Relaxed structures: P63/mmc Tm(0001) on Pm-3m LaSn3(111)

4 cells of Tm(0001) on 1 of LaSn3(111), with [1-210] along [10-1]; the film is strained by −4.7% and −4.7% in the plane and +4.2% along its normal. The learned potential PET-MAD placed the film on the substrate, for up to three pairs of terminations. DFT then relaxed up to 6 Å on each side of the interface, with the rest of the substrate held and the rest of the film rigid, and the same atoms of each slab alone.

The strained slab of P63/mmc Tm(0001) alone (Tm20), relaxed in r2SCAN+rVV10:
20
Lattice="6.7616 0 0 -3.3808 5.8557 0 0 0 25.6" pbc="T T F"
Tm 0.009 1.936 7.148
Tm 3.389 1.936 7.148
Tm -1.682 4.864 7.148
Tm 1.699 4.864 7.148
Tm 1.688 0.969 9.958
Tm 5.068 0.969 9.958
Tm -0.003 3.897 9.958
Tm 3.378 3.897 9.958
Tm -0.004 1.948 12.799
Tm 3.377 1.948 12.799
Tm -1.694 4.876 12.799
Tm 1.686 4.876 12.799
Tm 1.687 0.971 15.8
Tm 5.068 0.971 15.8
Tm -0.004 3.898 15.8
Tm 3.377 3.898 15.8
Tm 0.004 1.942 18.705
Tm 3.385 1.942 18.705
Tm -1.686 4.87 18.705
Tm 1.695 4.87 18.705
